Relaxed crystal structures

Sr2AlH7 (C2/c), relaxed in HSE06:
{"group": "C2/c", "cell": {"a": 13.526, "b": 9.746, "c": 7.993, "beta": 115.2}, "sites": [["Sr", "8f", 0.0939, 0.1702, 0.0207], ["Sr", "8f", 0.1387, 0.4278, 0.4775], ["Al", "8f", 0.1722, 0.1477, 0.6926], ["H", "8f", 0.0591, 0.399, 0.1275], ["H", "8f", 0.074, 0.041, 0.7054], ["H", "8f", 0.0889, 0.1714, 0.4594], ["H", "8f", 0.0967, 0.2882, 0.7272], ["H", "8f", 0.2335, 0.2425, 0.3303], ["H", "8f", 0.2392, 0.0044, 0.6664], ["H", "8f", 0.2488, 0.3586, 0.0732]]}

Na2Mo2O7 (Cmce), relaxed in HSE06:
{"group": "Cmce", "cell": {"a": 7.16, "b": 11.95, "c": 14.926}, "sites": [["Na", "8d", 0.2494, 0, 0], ["Na", "8f", 0, 0.1779, 0.1529], ["Mo", "8e", 0.25, 0.4155, 0.25], ["Mo", "8f", 0, 0.2463, 0.9146], ["O", "8f", 0, 0.1249, 0.7202], ["O", "8f", 0, 0.1255, 0.4678], ["O", "8f", 0, 0.1411, 0.9963], ["O", "16g", 0.2026, 0.0044, 0.1636], ["O", "16g", 0.2007, 0.2318, 0.8458]]}

Bi3TeSe2 (P-3m1), relaxed in HSE06:
{"group": "P-3m1", "cell": {"a": 4.276, "c": 24.754}, "sites": [["Bi", "2c", 0, 0, 0.143], ["Bi", "2d", "1/3", "2/3", 0.2935], ["Bi", "2d", "1/3", "2/3", 0.5345], ["Te", "2d", "1/3", "2/3", 0.0722], ["Se", "2c", 0, 0, 0.3537], ["Se", "2d", "1/3", "2/3", 0.7815]]}

Bi3TeSe2 (P-3m1), relaxed in HSE06:
{"group": "P-3m1", "cell": {"a": 4.267, "c": 25.15}, "sites": [["Bi", "2c", 0, 0, 0.1251], ["Bi", "2d", "1/3", "2/3", 0.274], ["Bi", "2d", "1/3", "2/3", 0.534], ["Se", "2d", "1/3", "2/3", 0.067], ["Te", "2c", 0, 0, 0.3445], ["Se", "2d", "1/3", "2/3", 0.7996]]}
